Relaxed structures from a DFT study of a Si dangling bond (backed by two N and one O) near the interface of Si2N2O on Si(001)

They can include metastable forms and reference structures, such as a clean host or a free molecule. Learned potentials proposed many of the starting structures, and made any amorphous part.

A reaction's end (FH8N50O25Si161, net moment 1 μB), relaxed in HSE06:
245
Lattice="11.5491 0 0 0 11.5491 0 -0.0578 0.2343 28.0609" pbc="T T T"
O 7.338 7.47 0.089
N 11.326 0.213 0.168
N 3.506 3.315 0.372
Si 9.502 3.901 0.73
Si 6.542 11.487 0.68
Si 1.379 0.321 0.895
Si 5.099 3.682 0.947
Si 5.881 7.626 0.856
Si 1.361 7.755 0.907
Si 9.703 0.091 0.983
Si 10.474 7.797 1.008
Si 2.083 4.006 1.149
Si 1.891 9.796 2.042
Si 5.818 1.799 2.129
Si 9.622 5.86 2.092
Si 5.96 9.639 2.096
Si 5.579 5.708 2.191
Si 9.53 2.053 2.256
Si 9.757 9.671 2.258
Si 1.672 2.072 2.417
Si 1.921 5.972 2.366
Si 7.64 5.811 3.45
Si 3.896 9.753 3.378
Si 3.806 1.908 3.493
Si 7.631 1.986 3.602
Si 11.474 5.77 3.603
Si 7.783 9.614 3.571
Si 0.091 9.742 3.621
Si 11.361 2.037 3.749
Si 3.823 5.927 3.695
Si 3.832 3.877 4.869
Si 7.671 3.937 4.901
Si 7.681 7.701 4.915
Si 11.532 7.761 4.919
Si 3.863 7.897 4.917
Si 3.826 11.587 4.89
Si 7.698 11.576 4.915
Si 11.512 0.071 5.016
Si 11.477 3.944 5.053
Si 1.924 0.07 6.299
Si 5.756 0.059 6.258
Si 1.929 3.894 6.273
Si 5.741 3.937 6.25
Si 9.541 3.938 6.34
Si 9.602 7.748 6.299
Si 1.922 7.786 6.274
Si 5.766 7.802 6.301
Si 9.578 11.593 6.338
Si 5.76 2.01 7.609
Si 1.938 5.828 7.612
Si 5.733 5.842 7.638
Si 1.921 1.997 7.652
Si 9.579 1.996 7.666
Si 9.585 5.842 7.693
Si 1.896 9.698 7.659
Si 5.761 9.723 7.666
Si 9.575 9.674 7.687
Si 3.846 2.027 8.992
Si 7.655 2.009 9.014
Si 11.528 2.004 8.995
Si 0.01 5.803 8.983
Si 3.821 5.821 9.015
Si 7.647 5.837 9.029
Si 3.828 9.718 9.02
Si 11.528 9.693 9.023
Si 7.657 9.723 9.056
Si 0.004 7.725 10.323
Si 3.823 7.759 10.332
Si -0.019 0.098 10.362
Si 3.835 0.132 10.363
Si 7.659 0.122 10.407
Si -0.006 3.903 10.398
Si 3.815 3.909 10.415
Si 7.66 3.905 10.414
Si 7.642 7.768 10.361
Si 9.613 7.733 11.637
Si 9.614 0.112 11.726
Si 1.912 0.171 11.719
Si 5.717 7.734 11.709
Si 1.916 7.764 11.695
Si 5.725 0.137 11.769
Si 1.893 3.904 11.815
Si 5.731 3.889 11.79
Si 9.611 3.899 11.763
Si 9.627 9.662 12.947
Si 1.907 9.751 12.949
Si 5.692 9.689 12.984
Si 5.742 5.825 13.112
Si 1.92 5.877 13.116
Si 9.574 5.865 13.059
Si 9.656 1.988 13.177
Si 1.887 2.002 13.259
Si 5.718 2.018 13.252
Si 7.666 9.56 14.199
Si 3.771 9.707 14.337
Si 0.004 9.837 14.277
Si 11.491 6 14.392
Si 7.731 1.955 14.523
Si 3.849 5.808 14.51
Si 7.671 5.791 14.464
Si 3.787 1.988 14.704
Si 11.516 2.047 14.689
Si 7.656 11.384 15.59
Si 3.773 7.814 15.717
Si 7.593 7.769 15.72
Si -0.021 8.01 15.664
Si 7.814 3.906 15.898
Si -0.002 4.196 15.851
Si 3.793 11.446 15.911
Si 11.438 11.504 15.94
Si 3.807 4.003 16.079
Si 9.548 8.254 16.889
Si 5.846 10.697 16.893
Si 1.852 7.873 17.083
Si 5.65 8.182 17.053
Si 5.895 3.667 17.228
Si 9.364 11.145 17.162
Si 9.725 4.451 17.309
Si 1.803 4.645 17.323
Si 1.825 11.109 17.265
O 9.288 1.02 18.017
N 1.707 6.304 18.019
N 1.902 9.451 17.985
N 9.104 9.617 18.034
N 6.087 2.197 18.269
H 10.027 3.389 18.291
Si 9.77 6.621 18.439
O 5.318 7.26 18.412
O 1.495 3.505 18.486
N 1.934 0.664 18.613
N 6.297 4.69 18.622
Si 6.157 0.498 18.728
N 8.255 7.193 19.052
Si 1.723 2.213 19.424
Si 5.494 5.979 19.414
Si 8.839 1.466 19.498
Si 6.633 3.27 19.512
Si 8.303 8.875 19.457
N 11.055 7.105 19.572
N 4.86 11.222 19.604
Si 3.318 0.35 19.714
Si 1.125 6.57 19.664
Si 1.667 9.459 19.691
N 7.494 0.479 19.882
H 7.931 6.702 19.878
O 6.816 9.402 19.923
N 3.361 2.057 19.978
N 8.226 3.018 19.993
N 4.095 5.14 19.989
O 0.102 9.678 20.066
N 2.121 7.911 20.335
O 10.108 1.181 20.462
N 2.542 10.628 20.612
Si 4.108 3.427 20.658
Si 10.85 8.409 20.703
Si 5.511 10.012 20.745
O 5.698 3.133 20.848
N 1.323 5.326 20.782
O 6.258 6.472 20.814
N 0.785 2.511 20.938
N 9.237 8.822 20.913
Si 2.987 5.487 21.234
F 9.296 5.829 21.299
H 9.86 5.091 21.45
N 4.735 8.589 21.435
Si 7.489 0.31 21.594
Si 10.835 2.067 21.605
Si 8.355 3.241 21.728
O 10 3.49 21.817
Si 1.342 3.91 21.792
Si 3.084 8.134 21.803
N 3.051 3.893 21.874
N 6.019 11.126 21.995
Si 5.913 7.437 22.097
O 11.499 8.147 22.174
Si 2.422 10.778 22.285
N 8.71 10.962 22.345
N 8.025 1.73 22.509
N 3.062 6.586 22.512
Si 8.691 9.275 22.467
N 7.182 8.45 22.735
O 1.078 11.441 22.831
O 3.611 11.716 22.755
N 2.575 9.253 22.98
Si 5.134 0.319 23.231
N 10.744 1.418 23.218
Si 9.137 0.691 23.418
N 5.161 2.03 23.392
H 6.032 2.538 23.425
N 0.796 4.262 23.439
N 5.382 6.376 23.46
H 6.808 8.78 23.623
Si 11.09 8.051 23.739
Si 0.811 1.087 23.891
O 7.942 5.995 23.866
N 9.737 9.116 23.905
N 2.189 2.134 23.962
Si 3.775 5.972 23.985
N 10.526 6.484 23.976
Si 3.863 2.603 24.306
N 3.488 4.315 24.441
Si 11.317 5.091 24.448
Si 6.522 5.95 24.611
Si 2.177 9.342 24.635
Si 1.885 3.687 24.681
Si 9.197 5.912 24.835
N 0.874 8.191 24.835
N 5.416 11.353 24.826
H 1.735 10.672 24.934
N 8.529 11.555 24.915
N 9.881 4.334 25.036
H 5.205 10.414 25.133
O 6.527 4.467 25.262
Si 9.213 10.02 25.277
O 0.56 0.706 25.449
N 3.208 6.79 25.402
O 3.435 9.3 25.733
O 6.436 7.117 25.751
N 0.697 5.506 25.877
Si 1.514 6.972 25.87
N 4.124 2.071 25.972
Si 5.42 0.976 26.074
N 6.868 1.949 26.148
O 8.094 9.172 26.106
O 8.896 6.658 26.246
N 9.794 1.724 26.334
N 1.636 3.226 26.344
O 10.419 10.476 26.278
Si 8.258 0.969 26.378
Si 10.976 0.462 26.543
Si 9.767 3.417 26.462
Si 6.88 3.611 26.617
Si 7.694 7.693 26.597
Si 3.54 7.949 26.645
Si 2.942 2.422 27.154
Si 0.804 4.401 27.268
N 8.378 3.867 27.379
N 1.981 7.666 27.387
O 5.448 11.669 27.469
O 5.8 4.207 27.619
N 10.793 3.972 27.708
O 4.703 8.023 27.727
H 10.006 8.162 27.659
O 2.404 1.004 27.798
N 8.14 0.281 28.012

A reaction's end (FH8N50O25Si161, net moment 1 μB), relaxed in HSE06:
245
Lattice="11.5491 0 0 0 11.5491 0 -0.0578 0.2343 28.0609" pbc="T T T"
O 7.345 7.509 0.131
N 11.335 0.216 0.174
N 3.51 3.323 0.37
Si 9.508 3.922 0.746
Si 6.54 11.498 0.679
Si 1.388 0.328 0.898
Si 5.105 3.699 0.935
Si 5.875 7.646 0.877
Si 1.365 7.762 0.913
Si 9.708 0.104 0.99
Si 10.481 7.815 1.021
Si 2.088 4.016 1.146
Si 1.896 9.804 2.047
Si 5.821 1.814 2.12
Si 9.624 5.878 2.103
Si 5.954 9.659 2.106
Si 5.581 5.717 2.193
Si 9.539 2.065 2.26
Si 9.759 9.686 2.268
Si 1.678 2.082 2.415
Si 1.924 5.977 2.37
Si 3.894 9.763 3.386
Si 3.812 1.917 3.489
Si 7.639 5.819 3.454
Si 7.633 1.992 3.598
Si 11.478 5.777 3.607
Si 7.782 9.623 3.575
Si 0.096 9.75 3.626
Si 3.825 5.931 3.699
Si 11.369 2.043 3.751
Si 3.827 0.049 4.891
Si 3.833 3.881 4.87
Si 7.672 3.941 4.901
Si 7.679 7.708 4.917
Si 11.534 7.766 4.922
Si 3.864 7.901 4.919
Si 7.699 11.584 4.915
Si 11.516 0.077 5.02
Si 11.479 3.948 5.055
Si 1.927 0.074 6.302
Si 5.757 0.063 6.258
Si 1.931 3.894 6.274
Si 5.742 3.937 6.25
Si 9.542 3.937 6.339
Si 1.924 7.787 6.276
Si 5.766 7.804 6.303
Si 9.602 7.751 6.298
Si 9.578 11.597 6.337
Si 5.759 2.01 7.61
Si 1.939 5.827 7.611
Si 5.733 5.841 7.636
Si 1.922 1.999 7.655
Si 9.579 1.996 7.667
Si 9.584 5.841 7.69
Si 1.898 9.7 7.657
Si 5.76 9.726 7.665
Si 9.575 9.676 7.684
Si 3.846 2.023 8.995
Si 7.655 2.006 9.014
Si 11.527 2.001 8.995
Si 0.009 5.799 8.978
Si 3.821 5.816 9.012
Si 7.647 5.833 9.026
Si 3.828 9.716 9.02
Si 11.527 9.691 9.018
Si 7.656 9.722 9.053
Si 0.003 7.72 10.315
Si 3.823 7.753 10.326
Si -0.021 0.093 10.36
Si 3.834 0.126 10.365
Si 7.657 0.118 10.407
Si -0.008 3.898 10.395
Si 3.814 3.904 10.415
Si 7.659 3.902 10.412
Si 7.641 7.764 10.354
Si 9.612 7.726 11.627
Si 9.612 0.105 11.724
Si 1.908 0.163 11.718
Si 5.716 7.724 11.702
Si 1.914 7.755 11.685
Si 5.724 0.127 11.771
Si 1.89 3.896 11.811
Si 5.73 3.88 11.789
Si 9.61 3.892 11.76
Si 1.902 9.737 12.943
Si 9.624 9.651 12.938
Si 5.69 9.673 12.981
Si 5.743 5.817 13.108
Si 1.917 5.871 13.107
Si 9.572 5.86 13.051
Si 9.654 1.98 13.174
Si 1.883 1.994 13.256
Si 5.716 2.01 13.251
Si 7.665 9.536 14.191
Si 3.765 9.692 14.33
Si -0.002 9.819 14.269
Si 11.489 5.994 14.382
Si 7.73 1.939 14.521
Si 3.845 5.801 14.498
Si 7.673 5.777 14.458
Si 3.782 1.981 14.7
Si 11.512 2.037 14.687
Si 7.652 11.36 15.575
Si 7.595 7.749 15.722
Si 3.764 7.801 15.712
Si -0.029 7.996 15.665
Si -0.007 4.193 15.841
Si 7.814 3.893 15.892
Si 3.788 11.433 15.899
Si 11.437 11.483 15.929
Si 3.797 4.003 16.07
Si 9.547 8.22 16.908
Si 5.839 10.676 16.874
Si 5.645 8.166 17.044
Si 1.845 7.863 17.083
Si 9.36 11.106 17.141
Si 5.887 3.664 17.208
Si 9.727 4.431 17.309
Si 1.791 4.648 17.317
Si 1.823 11.094 17.254
O 9.29 0.998 17.967
N 1.679 6.303 18.029
N 1.901 9.44 17.981
N 9.098 9.59 18.04
N 6.079 2.18 18.23
H 10.061 3.354 18.261
O 5.316 7.245 18.402
O 1.493 3.497 18.468
Si 9.767 6.59 18.469
N 1.933 0.651 18.597
N 6.291 4.679 18.612
Si 6.149 0.482 18.699
N 8.264 7.166 19.103
Si 8.843 1.436 19.445
Si 1.732 2.203 19.4
Si 5.493 5.971 19.413
Si 6.625 3.242 19.477
Si 8.299 8.863 19.474
N 11.018 7.048 19.649
N 4.854 11.209 19.584
Si 3.315 0.339 19.699
Si 1.113 6.555 19.686
Si 1.662 9.448 19.686
N 7.499 0.456 19.84
N 8.239 3 19.909
H 7.904 6.689 19.923
O 6.81 9.39 19.918
N 3.366 2.047 19.951
N 4.104 5.122 19.993
O 0.089 9.653 20.038
N 2.108 7.904 20.341
O 10.12 1.159 20.406
Si 4.113 3.406 20.649
N 2.531 10.623 20.605
Si 10.842 8.407 20.723
Si 5.509 10.016 20.739
O 5.698 3.083 20.811
N 1.342 5.309 20.785
O 6.238 6.499 20.81
N 0.811 2.49 20.912
N 9.231 8.835 20.937
Si 3.001 5.467 21.242
N 4.725 8.603 21.435
Si 10.856 2.046 21.546
Si 7.491 0.326 21.561
Si 8.45 3.213 21.6
O 10.038 3.464 21.756
Si 1.342 3.893 21.784
Si 3.082 8.13 21.804
N 3.058 3.87 21.872
N 6.016 11.149 21.969
F 7.677 4.492 22.06
Si 5.909 7.462 22.102
O -0.044 8.177 22.19
Si 2.43 10.772 22.279
N 7.992 1.781 22.411
N 8.697 11.014 22.375
N 3.079 6.58 22.509
Si 8.684 9.327 22.484
N 7.167 8.5 22.725
O 3.614 11.72 22.737
O 1.088 11.433 22.836
N 2.581 9.251 22.986
Si 5.137 0.335 23.215
N 10.777 1.389 23.158
H 6.026 2.566 23.348
N 5.164 2.044 23.386
N 0.79 4.249 23.433
Si 9.084 0.799 23.451
N 5.395 6.415 23.486
H 6.782 8.832 23.609
Si 11.089 8.081 23.754
Si 0.832 1.091 23.884
O 7.964 6.157 23.942
N 9.731 9.138 23.916
N 2.201 2.14 23.965
Si 3.787 5.987 23.993
N 10.535 6.507 23.983
H 9.313 2.287 24.273
Si 3.872 2.619 24.303
N 3.49 4.328 24.441
Si 11.317 5.101 24.43
Si 6.536 6.002 24.644
Si 2.186 9.357 24.643
Si 1.886 3.696 24.681
N 0.875 8.216 24.849
N 5.416 11.373 24.813
Si 9.219 5.968 24.887
H 1.759 10.694 24.935
N 8.505 11.568 24.936
N 9.878 4.369 25.057
H 5.219 10.432 25.123
O 6.576 4.499 25.253
Si 9.202 10.043 25.285
O 0.54 0.73 25.437
N 3.212 6.806 25.405
O 3.437 9.313 25.748
O 6.428 7.124 25.825
N 0.71 5.509 25.86
Si 1.517 6.983 25.87
N 4.129 2.084 25.969
Si 5.428 0.992 26.067
O 8.095 9.184 26.122
N 6.871 1.972 26.159
N 1.637 3.231 26.344
O 8.923 6.686 26.314
O 10.415 10.493 26.283
Si 8.255 0.984 26.392
N 9.797 1.744 26.379
Si 9.767 3.443 26.485
Si 10.978 0.472 26.551
Si 6.889 3.638 26.616
Si 7.702 7.714 26.639
Si 3.542 7.959 26.656
Si 2.946 2.429 27.151
Si 0.812 4.415 27.264
N 8.379 3.889 27.399
N 1.981 7.667 27.393
O 5.459 11.677 27.458
O 5.793 4.235 27.601
N 10.8 4.003 27.72
O 4.695 8.037 27.749
H 10.019 8.197 27.673
O 2.41 1.01 27.795
N 8.141 0.293 28.025
